Relaxed structures from a DFT study of Sn on Ga's site at the coherent twin boundary on (111) in GaAs (F-43m); a rotation twin

They can include metastable forms, forms that only their symmetry keeps from distorting, and reference structures, such as a clean host or a free molecule. Many lattices were held, and may come from another functional. Learned potentials proposed many of the starting structures, and made any amorphous part.

A periodic cell with the fault and a point defect at one site (120 As, 119 Ga and 1 Sn atoms, charge +1), relaxed in r2SCAN:
240
Lattice="12.0318 -6.9465 0 0 13.8931 0 0 0 32.7749" pbc="T T T"
As 6.017 -3.474 2.432
As 10.014 -3.466 2.421
As 4.02 -0.005 2.425
As 8.023 0.001 2.433
As 2.006 3.484 2.426
As 6.029 3.481 2.421
As 10.027 3.473 2.433
As 0 6.948 2.432
As 4.012 6.948 2.433
As 8.021 6.947 2.433
As 12.024 6.942 2.427
As 2.006 10.405 2.421
Ga 12.025 -4.626 3.194
Ga 6.025 -1.162 3.249
Ga 10.029 -1.154 3.249
Ga 4.019 2.321 3.194
Ga 8.025 2.313 3.249
Ga 12.029 2.315 3.249
Ga 2.006 5.798 3.249
Ga 6.016 5.793 3.249
Ga 10.02 5.785 3.25
Ga 4.015 9.262 3.249
Ga 8.019 9.26 3.249
Ga 2.007 12.726 3.194
As 11.913 -4.566 5.663
As 6.02 -1.163 5.708
As 10.012 -1.15 5.707
As 8.034 2.319 5.707
As 12.028 2.298 5.707
As 4.124 2.381 5.664
As 2.003 5.794 5.709
As 6.027 5.796 5.707
As 10.018 5.783 5.709
As 4.011 9.245 5.707
As 8.004 9.266 5.707
As 2.004 12.599 5.664
Ga 8.022 -2.319 6.548
Sn 2.003 1.156 6.539
Ga 10.025 1.156 6.546
Ga 8.017 4.627 6.549
Ga 2.004 8.106 6.548
Ga 6.014 8.102 6.546
Ga 12.02 -2.264 6.557
Ga 6.065 1.138 6.557
Ga 11.989 4.595 6.557
Ga 4.018 4.683 6.556
Ga 9.974 8.084 6.556
Ga 4.05 11.541 6.556
As 8.018 -2.32 9.013
As 12.027 -2.309 9.018
As 6.022 1.149 9.017
As 10.023 1.154 9.012
As 4.007 4.638 9.017
As 8.016 4.627 9.013
As 12.019 4.621 9.018
As 2.001 8.102 9.013
As 6.012 8.101 9.012
As 10.013 8.096 9.017
As 4.015 11.568 9.017
As 2.001 1.154 9.15
Ga 6.017 -1.165 9.848
Ga 10.015 -1.156 9.843
Ga 8.025 2.315 9.844
Ga 12.026 2.303 9.844
Ga 2.001 5.791 9.848
Ga 6.018 5.79 9.843
Ga 10.016 5.782 9.848
Ga 4.007 9.25 9.844
Ga 8.008 9.261 9.843
Ga 11.983 -4.61 9.863
Ga 4.051 2.337 9.862
Ga 2.001 12.68 9.863
As 12.02 -4.63 12.304
As 6.014 -1.163 12.294
As 10.021 -1.161 12.291
As 4.013 2.316 12.305
As 8.019 2.312 12.291
As 12.027 2.31 12.291
As 2.001 5.787 12.294
As 6.013 5.786 12.291
As 10.02 5.784 12.294
As 4.007 9.256 12.292
As 8.015 9.259 12.291
As 2.002 12.723 12.305
Ga 10.013 -3.472 13.12
Ga 4.01 -0.006 13.113
Ga 8.018 -0.002 13.114
Ga 12.025 -0.005 13.113
Ga 2.001 3.474 13.113
Ga 6.02 3.474 13.119
Ga 10.023 3.468 13.114
Ga 4.008 6.942 13.114
Ga 8.016 6.944 13.114
Ga 12.024 6.94 13.112
Ga 2.001 10.405 13.12
Ga 6.01 10.414 13.113
As 10.021 -3.475 15.568
As 4.008 -0.003 15.563
As 8.018 -0.002 15.563
As 12.028 -0.003 15.563
As 2.003 3.471 15.563
As 6.016 3.472 15.567
As 10.024 3.47 15.563
As 4.008 6.943 15.564
As 8.018 6.944 15.563
As 12.028 6.943 15.562
As 2.002 10.414 15.568
As 6.012 10.417 15.563
Ga 8.015 -2.317 16.384
Ga 12.028 -2.318 16.382
Ga 2.002 1.155 16.38
Ga 6.013 1.155 16.382
Ga 10.024 1.155 16.382
Ga 4.008 4.628 16.382
Ga 8.021 4.63 16.384
Ga 12.029 4.628 16.382
Ga 2.002 8.098 16.384
Ga 6.013 8.102 16.382
Ga 10.024 8.101 16.382
Ga 4.008 11.574 16.382
As 10.026 -5.789 18.833
As 4.01 -2.316 18.833
As 8.02 -2.315 18.835
As 2.005 1.157 18.831
As 6.016 1.157 18.833
As 10.026 1.157 18.834
As 0 4.63 18.833
As 4.01 4.631 18.834
As 8.022 4.631 18.835
As 2.005 8.103 18.835
As 6.016 8.104 18.834
As 0 11.576 18.833
Ga 2.005 -1.158 19.649
Ga 0 2.314 19.649
Ga 4.01 2.315 19.649
Ga 8.021 -4.632 19.65
Ga 6.015 -1.158 19.651
Ga 10.026 -1.158 19.65
Ga 8.02 2.315 19.65
Ga 2.005 5.787 19.651
Ga 6.015 5.788 19.65
Ga 10.027 5.789 19.651
Ga -0.001 9.261 19.65
Ga 4.01 9.261 19.65
As 8.024 -4.629 22.102
As 2.008 -1.156 22.101
As 6.018 -1.156 22.102
As 10.029 -1.156 22.102
As 0.003 2.317 22.101
As 4.014 2.318 22.101
As 8.024 2.318 22.102
As 2.008 5.791 22.102
As 6.019 5.791 22.102
As 10.029 5.791 22.102
As 0.003 9.264 22.102
As 4.013 9.264 22.102
Ga 6.018 -3.471 22.922
Ga 10.029 -3.471 22.922
Ga 0.003 0.002 22.922
Ga 4.012 0.002 22.922
Ga 8.024 0.002 22.922
Ga 2.008 3.475 22.922
Ga 6.018 3.475 22.923
Ga 10.029 3.475 22.922
Ga 0.003 6.948 22.922
Ga 4.013 6.948 22.922
Ga 8.024 6.949 22.922
Ga 2.008 10.422 22.922
As 6.021 -3.469 25.39
As 10.031 -3.469 25.391
As 0.005 0.004 25.39
As 4.015 0.004 25.39
As 8.026 0.004 25.39
As 2.01 3.477 25.39
As 6.021 3.477 25.391
As 10.031 3.477 25.39
As 0.005 6.95 25.39
As 4.016 6.95 25.39
As 8.026 6.951 25.39
As 2.01 10.424 25.391
Ga 8.026 -4.627 26.206
Ga 2.01 -1.154 26.206
Ga 6.021 -1.154 26.204
Ga 10.032 -1.153 26.206
Ga 0.005 2.32 26.206
Ga 4.016 2.32 26.206
Ga 8.026 2.32 26.206
Ga 2.01 5.793 26.204
Ga 6.021 5.793 26.206
Ga 10.032 5.793 26.204
Ga 0.005 9.266 26.206
Ga 4.016 9.266 26.206
As 8.025 -4.627 28.661
As 2.01 -1.154 28.661
As 6.019 -1.153 28.659
As 10.03 -1.153 28.661
As 0.004 2.32 28.661
As 4.015 2.319 28.661
As 8.027 2.32 28.661
As 2.01 5.791 28.659
As 6.021 5.793 28.661
As 10.032 5.793 28.659
As 0.004 9.265 28.661
As 4.015 9.265 28.661
Ga 10.031 -5.785 29.472
Ga 4.016 -2.312 29.471
Ga 8.024 -2.311 29.471
Ga 2.01 1.162 29.472
Ga 6.021 1.162 29.471
Ga 10.031 1.162 29.474
Ga 0.004 4.636 29.471
Ga 4.016 4.635 29.471
Ga 8.027 4.636 29.471
Ga 2.01 8.107 29.47
Ga 6.021 8.108 29.474
Ga 0.004 11.581 29.472
As 10.028 -5.786 31.931
As 4.014 -2.315 31.93
As 8.02 -2.311 31.929
As 2.008 1.16 31.932
As 6.021 1.161 31.931
As 10.029 1.161 31.934
As 0.001 4.635 31.93
As 4.015 4.635 31.931
As 8.028 4.636 31.93
As 2.008 8.102 31.929
As 6.019 8.107 31.934
As 0.002 11.579 31.931
Ga 6.019 -3.471 32.746
Ga 10.025 -3.468 32.735
Ga 0.002 0.002 32.737
Ga 4.016 0.001 32.736
Ga 8.025 0.003 32.747
Ga 2.009 3.478 32.736
Ga 6.023 3.478 32.736
Ga 10.03 3.476 32.747
Ga 0.003 6.949 32.746
Ga 4.014 6.949 32.747
Ga 8.024 6.95 32.747
Ga 2.008 10.417 32.735

A periodic cell with the fault and a point defect at one site (120 As, 119 Ga and 1 Sn atoms, charge +1), relaxed in r2SCAN:
240
Lattice="12.0318 -6.9465 0 0 13.8931 0 0 0 32.7749" pbc="T T T"
As 10.023 -3.472 2.429
As 0 0 2.43
As 4.011 -0.002 2.432
As 8.021 0 2.43
As 12.028 0.001 2.429
As 2.004 3.474 2.432
As 6.017 3.474 2.431
As 10.029 3.475 2.429
As 4.01 6.946 2.43
As 8.024 6.948 2.429
As 2.006 10.416 2.429
As 6.015 10.416 2.429
Ga 8.021 -4.631 3.243
Ga 12.027 -4.63 3.236
Ga 6.017 -1.163 3.236
Ga 10.026 -1.157 3.244
Ga 4.011 2.315 3.236
Ga 8.026 2.317 3.236
Ga 2.002 5.792 3.236
Ga 6.02 5.792 3.236
Ga 10.028 5.789 3.244
Ga 0 9.262 3.243
Ga 4.011 9.261 3.244
Ga 2.004 12.731 3.236
As 8.021 -4.631 5.702
As 12.021 -4.626 5.696
As 6.018 -1.171 5.696
As 10.025 -1.157 5.704
As 4.011 2.316 5.706
As 8.033 2.32 5.696
As 1.995 5.796 5.696
As 6.026 5.796 5.696
As 10.028 5.789 5.704
As 0 9.262 5.702
As 4.011 9.261 5.704
As 2.004 12.723 5.696
Ga 8.025 -2.319 6.526
Ga 12.03 -2.314 6.523
Ga 6.03 1.15 6.474
Ga 1.993 1.15 6.474
Ga 10.032 1.156 6.526
Ga 4.011 4.647 6.474
Ga 8.024 4.633 6.523
Ga 12.029 4.628 6.526
Ga 2.004 8.11 6.526
Ga 6.018 8.109 6.526
Ga 10.022 8.103 6.526
Ga 4.011 11.575 6.523
As 8.032 -2.324 9
As 12.024 -2.311 8.998
As 1.891 1.092 8.959
As 6.132 1.091 8.959
As 10.04 1.153 9
As 8.029 4.635 8.998
As 12.022 4.622 9
As 4.011 4.765 8.959
As 2.003 8.118 9
As 6.019 8.118 9
As 10.014 8.1 9
As 4.011 11.569 8.998
Ga 8.021 -4.631 9.836
Ga 11.981 -4.609 9.847
Ga 6.022 -1.213 9.847
Ga 10.022 -1.155 9.837
Sn 4.012 2.316 9.831
Ga 8.072 2.337 9.848
Ga 1.961 5.821 9.847
Ga 6.06 5.821 9.847
Ga 10.031 5.791 9.837
Ga 0 9.262 9.836
Ga 4.011 9.256 9.837
Ga 1.999 12.681 9.847
As 8.021 -4.631 12.287
As 12.022 -4.633 12.293
As 6.024 -1.164 12.293
As 10.028 -1.158 12.287
As 8.032 2.313 12.293
As 2.004 5.799 12.293
As 6.019 5.799 12.293
As 10.027 5.789 12.287
As 0.001 9.262 12.287
As 4.011 9.263 12.287
As 1.999 12.728 12.293
As 4.011 2.316 12.429
Ga 10.018 -3.469 13.117
Ga 4.011 -0.053 13.139
Ga 8.027 -0.003 13.117
Ga 12.025 0.005 13.116
Ga 1.96 3.5 13.139
Ga 6.062 3.5 13.139
Ga 10.035 3.478 13.117
Ga 12.027 6.944 13.117
Ga 4.011 6.954 13.117
Ga 8.029 6.952 13.117
Ga 2.005 10.411 13.117
Ga 6.017 10.411 13.116
As 10.025 -3.472 15.566
As -0.001 0 15.565
As 4.011 -0.006 15.582
As 8.023 -0.001 15.565
As 12.03 0.001 15.566
As 2 3.477 15.582
As 6.022 3.477 15.582
As 10.029 3.474 15.566
As 4.011 6.949 15.565
As 8.024 6.948 15.566
As 2.006 10.418 15.566
As 6.016 10.418 15.566
Ga 10.027 -5.787 16.387
Ga 8.02 -2.317 16.387
Ga 12.023 -2.31 16.394
Ga 2.001 1.155 16.39
Ga 6.022 1.155 16.39
Ga 10.027 1.159 16.387
Ga 4.011 4.637 16.39
Ga 8.03 4.636 16.395
Ga 2.004 8.104 16.388
Ga 6.018 8.103 16.387
Ga 0.002 11.577 16.387
Ga 4.011 11.567 16.395
As 10.027 -5.788 18.837
As 8.021 -2.316 18.837
As 12.029 -2.314 18.842
As 2.005 1.157 18.839
As 6.017 1.157 18.839
As 10.026 1.158 18.837
As 4.011 4.632 18.839
As 8.024 4.632 18.842
As 2.005 8.104 18.837
As 6.016 8.103 18.837
As 0.001 11.577 18.837
As 4.011 11.574 18.842
Ga 8.021 -4.631 19.655
Ga 12.031 -4.631 19.657
Ga 2.005 -1.159 19.657
Ga 6.016 -1.159 19.657
Ga 10.024 -1.157 19.658
Ga 4.01 2.315 19.655
Ga 8.022 2.315 19.657
Ga 2.004 5.789 19.657
Ga 6.016 5.789 19.657
Ga 10.029 5.79 19.658
Ga 0 9.262 19.655
Ga 4.011 9.259 19.658
As 8.021 -4.631 22.105
As 2.005 -1.158 22.106
As 6.016 -1.158 22.106
As 10.025 -1.157 22.107
As -0.001 2.316 22.106
As 4.01 2.315 22.105
As 8.021 2.315 22.106
As 2.005 5.789 22.106
As 6.016 5.789 22.106
As 10.028 5.789 22.107
As 0 9.262 22.105
As 4.01 9.26 22.107
Ga 6.015 -3.474 22.928
Ga 10.025 -3.473 22.928
Ga 0 0 22.929
Ga 4.01 0 22.927
Ga 8.02 0 22.929
Ga 2.005 3.473 22.928
Ga 6.015 3.473 22.928
Ga 10.026 3.473 22.928
Ga -0.001 6.946 22.928
Ga 4.01 6.945 22.929
Ga 8.021 6.946 22.928
Ga 2.005 10.419 22.928
As 6.016 -3.474 25.394
As 10.026 -3.473 25.394
As 0 0 25.395
As 4.01 0 25.394
As 8.021 0 25.395
As 2.005 3.473 25.394
As 6.016 3.473 25.394
As 10.027 3.473 25.394
As 0 6.946 25.394
As 4.01 6.946 25.395
As 8.021 6.946 25.394
As 2.005 10.42 25.394
Ga 8.021 -4.631 26.211
Ga 2.006 -1.158 26.211
Ga 6.016 -1.158 26.211
Ga 10.027 -1.158 26.211
Ga 0 2.316 26.211
Ga 4.011 2.316 26.211
Ga 8.021 2.316 26.211
Ga 2.005 5.789 26.211
Ga 6.017 5.788 26.211
Ga 10.027 5.789 26.211
Ga 0 9.262 26.211
Ga 4.011 9.262 26.211
As 8.021 -4.632 28.664
As 2.005 -1.158 28.664
As 6.015 -1.158 28.664
As 10.026 -1.159 28.664
As 0 2.315 28.664
As 4.01 2.315 28.664
As 8.021 2.315 28.664
As 2.005 5.788 28.665
As 6.016 5.788 28.664
As 10.026 5.788 28.665
As 0 9.261 28.664
As 4.01 9.261 28.665
Ga 10.027 -5.789 29.476
Ga 4.011 -2.316 29.478
Ga 8.021 -2.316 29.476
Ga 2.005 1.157 29.477
Ga 6.016 1.158 29.477
Ga 10.026 1.157 29.476
Ga 0 4.631 29.478
Ga 4.011 4.63 29.477
Ga 8.021 4.631 29.478
Ga 2.005 8.103 29.476
Ga 6.016 8.104 29.476
Ga 0 11.577 29.476
As 10.027 -5.789 31.934
As 4.01 -2.316 31.935
As 8.02 -2.316 31.934
As 2.005 1.157 31.935
As 6.015 1.157 31.935
As 10.025 1.158 31.933
As -0.001 4.631 31.935
As 4.01 4.63 31.935
As 8.021 4.631 31.935
As 2.005 8.103 31.934
As 6.016 8.103 31.934
As 0.001 11.577 31.933
Ga 10.025 -3.473 32.745
Ga 0 -0.001 32.746
Ga 4.011 0 32.747
Ga 8.021 -0.001 32.746
Ga 12.03 0 32.745
Ga 2.006 3.473 32.746
Ga 6.015 3.473 32.746
Ga 10.028 3.474 32.745
Ga 4.011 6.946 32.746
Ga 8.022 6.947 32.745
Ga 2.005 10.418 32.745
Ga 6.016 10.418 32.745

A periodic cell with the fault and a point defect at one site (120 As, 119 Ga and 1 Sn atoms, charge +1), relaxed in r2SCAN:
240
Lattice="12.0318 -6.9465 0 0 13.8931 0 0 0 32.7749" pbc="T T T"
As 10.013 -3.468 2.434
As 4.012 -0.133 2.39
As 8.03 -0.005 2.434
As 12.022 0.009 2.434
As 1.89 3.54 2.39
As 6.132 3.54 2.39
As 10.041 3.479 2.434
As 12.025 6.942 2.433
As 4.011 6.956 2.434
As 8.033 6.956 2.434
As 2.004 10.405 2.434
As 6.019 10.406 2.434
Ga 11.982 -4.652 3.278
Ga 8.022 -4.631 3.267
Ga 6.06 -1.191 3.279
Ga 10.032 -1.16 3.271
Sn 4.011 2.316 3.261
Ga 8.073 2.294 3.279
Ga 1.999 5.843 3.279
Ga 6.024 5.844 3.279
Ga 10.023 5.787 3.271
Ga 0.001 9.262 3.267
Ga 4.012 9.268 3.271
Ga 1.963 12.702 3.278
As 8.022 -4.631 5.719
As 12.023 -4.628 5.724
As 6.018 -1.168 5.725
As 10.027 -1.157 5.721
As 8.031 2.319 5.725
As 1.999 5.795 5.725
As 6.024 5.795 5.725
As 10.027 5.789 5.721
As 0.001 9.262 5.719
As 4.011 9.261 5.721
As 2.004 12.725 5.724
As 4.011 2.315 5.857
Ga 8.029 -2.321 6.555
Ga 12.027 -2.312 6.557
Ga 1.961 1.132 6.576
Ga 6.062 1.132 6.576
Ga 10.036 1.155 6.556
Ga 8.028 4.635 6.557
Ga 12.026 4.626 6.555
Ga 4.012 4.683 6.576
Ga 2.005 8.113 6.555
Ga 6.018 8.113 6.555
Ga 10.019 8.101 6.555
Ga 4.011 11.571 6.557
As 4.011 -2.316 9.018
As 8.024 -2.317 9.017
As 2 1.154 9.031
As 6.022 1.154 9.032
As 10.029 1.157 9.018
As 0.001 4.63 9.018
As 4.011 4.638 9.032
As 8.021 4.631 9.018
As 12.03 4.629 9.017
As 2.005 8.107 9.017
As 6.017 8.106 9.017
As 10.025 8.103 9.017
Ga 8.021 -4.632 9.842
Ga 12.025 -4.63 9.845
Ga 6.018 -1.166 9.845
Ga 10.027 -1.158 9.841
Ga 4.01 2.315 9.841
Ga 8.028 2.317 9.845
Ga 2 5.794 9.845
Ga 6.021 5.793 9.845
Ga 10.026 5.788 9.841
Ga 0 9.262 9.842
Ga 4.011 9.262 9.841
Ga 2.003 12.727 9.845
As 8.022 -4.631 12.29
As 6.018 -1.16 12.292
As 10.028 -1.158 12.289
As -0.001 2.316 12.292
As 4.012 2.315 12.289
As 8.024 2.316 12.292
As 2.005 5.79 12.292
As 6.018 5.79 12.292
As 10.027 5.788 12.29
As 0.001 9.262 12.29
As 4.012 9.262 12.29
As 2.006 12.733 12.292
Ga 10.026 -3.473 13.109
Ga 0 -0.001 13.108
Ga 4.011 -0.001 13.107
Ga 8.023 -0.001 13.108
Ga 2.005 3.473 13.107
Ga 6.017 3.473 13.107
Ga 10.028 3.474 13.11
Ga -0.001 6.947 13.109
Ga 4.011 6.947 13.108
Ga 8.023 6.947 13.11
Ga 2.006 10.418 13.109
Ga 6.017 10.418 13.109
As 6.017 -3.474 15.56
As 10.027 -3.473 15.56
As 0.001 0 15.559
As 4.011 0 15.558
As 8.022 0 15.559
As 2.006 3.473 15.558
As 6.016 3.473 15.558
As 10.027 3.473 15.56
As 0 6.947 15.56
As 4.011 6.946 15.559
As 8.022 6.947 15.56
As 2.006 10.419 15.56
Ga 10.027 -5.789 16.376
Ga 4.011 -2.316 16.375
Ga 8.021 -2.316 16.376
Ga 2.006 1.158 16.375
Ga 6.016 1.158 16.375
Ga 10.026 1.157 16.376
Ga 0 4.631 16.375
Ga 4.011 4.63 16.375
Ga 8.021 4.631 16.376
Ga 2.006 8.104 16.376
Ga 6.016 8.104 16.376
Ga 0.001 11.578 16.376
As 10.026 -5.789 18.829
As 4.01 -2.316 18.829
As 8.021 -2.316 18.829
As 2.005 1.158 18.828
As 6.016 1.157 18.828
As 10.026 1.158 18.829
As -0.001 4.631 18.828
As 4.01 4.631 18.828
As 8.021 4.631 18.829
As 2.005 8.104 18.829
As 6.016 8.104 18.829
As 0 11.577 18.829
Ga 8.02 -4.631 19.644
Ga 2.005 -1.158 19.643
Ga 6.015 -1.158 19.643
Ga 10.026 -1.158 19.644
Ga 0 2.315 19.643
Ga 4.01 2.315 19.642
Ga 8.02 2.316 19.643
Ga 2.004 5.788 19.643
Ga 6.015 5.788 19.643
Ga 10.026 5.789 19.643
Ga -0.001 9.261 19.644
Ga 4.01 9.262 19.644
As 8.02 -4.631 22.097
As 2.005 -1.158 22.097
As 6.015 -1.158 22.097
As 10.025 -1.158 22.097
As -0.001 2.316 22.097
As 4.01 2.316 22.096
As 8.02 2.316 22.097
As 2.004 5.789 22.097
As 6.015 5.789 22.097
As 10.026 5.789 22.097
As -0.001 9.262 22.097
As 4.01 9.262 22.098
Ga 6.015 -3.474 22.916
Ga 10.025 -3.473 22.916
Ga 0 0 22.914
Ga 4.009 0 22.915
Ga 8.019 0 22.915
Ga 12.03 0 22.916
Ga 2.004 3.473 22.915
Ga 6.014 3.473 22.915
Ga 10.025 3.473 22.916
Ga 4.009 6.946 22.915
Ga 8.02 6.947 22.916
Ga 2.004 10.42 22.916
As 6.016 -3.474 25.387
As 10.025 -3.473 25.387
As 0.001 0.001 25.385
As 4.01 0 25.386
As 8.02 0.001 25.385
As 2.004 3.474 25.386
As 6.016 3.474 25.386
As 10.027 3.474 25.387
As -0.001 6.948 25.387
As 4.01 6.946 25.385
As 8.021 6.947 25.387
As 2.005 10.419 25.387
Ga 8.021 -4.63 26.202
Ga 2.005 -1.158 26.199
Ga 6.016 -1.158 26.199
Ga 10.025 -1.156 26.199
Ga -0.001 2.316 26.199
Ga 4.01 2.316 26.199
Ga 8.021 2.317 26.199
Ga 2.005 5.79 26.199
Ga 6.016 5.79 26.199
Ga 10.028 5.791 26.198
Ga 0 9.263 26.202
Ga 4.011 9.261 26.199
As 8.021 -4.631 28.66
As 12.03 -4.631 28.657
As 6.016 -1.159 28.657
As 10.023 -1.155 28.656
As 4.011 2.316 28.657
As 8.023 2.316 28.657
As 2.004 5.79 28.657
As 6.017 5.79 28.657
As 10.03 5.791 28.655
As 0 9.262 28.66
As 4.01 9.258 28.656
As 2.005 12.734 28.657
Ga 10.026 -5.788 29.47
Ga 8.021 -2.316 29.471
Ga 12.028 -2.313 29.461
Ga 2.004 1.157 29.462
Ga 6.018 1.157 29.462
Ga 10.027 1.158 29.471
Ga 4.011 4.633 29.462
Ga 8.025 4.634 29.461
Ga 2.005 8.105 29.471
Ga 6.017 8.105 29.471
Ga 0 11.578 29.471
Ga 4.011 11.573 29.461
As 10.025 -5.788 31.932
As 8.022 -2.316 31.932
As 12.019 -2.308 31.922
As 1.998 1.153 31.926
As 6.025 1.153 31.926
As 10.028 1.158 31.932
As 4.011 4.641 31.926
As 8.035 4.639 31.922
As 2.005 8.105 31.932
As 6.017 8.106 31.932
As 0 11.577 31.932
As 4.011 11.563 31.922
Ga 6.02 -3.473 32.749
Ga 10.024 -3.476 32.749
Ga 4.011 -0.009 32.695
Ga 8.03 -0.004 32.749
Ga 1.998 3.478 32.694
Ga 6.025 3.478 32.694
Ga 10.03 3.471 32.75
Ga 12.024 6.942 32.747
Ga 0.002 6.951 32.749
Ga 4.011 6.956 32.748
Ga 8.02 6.951 32.749
Ga 2.002 10.419 32.749
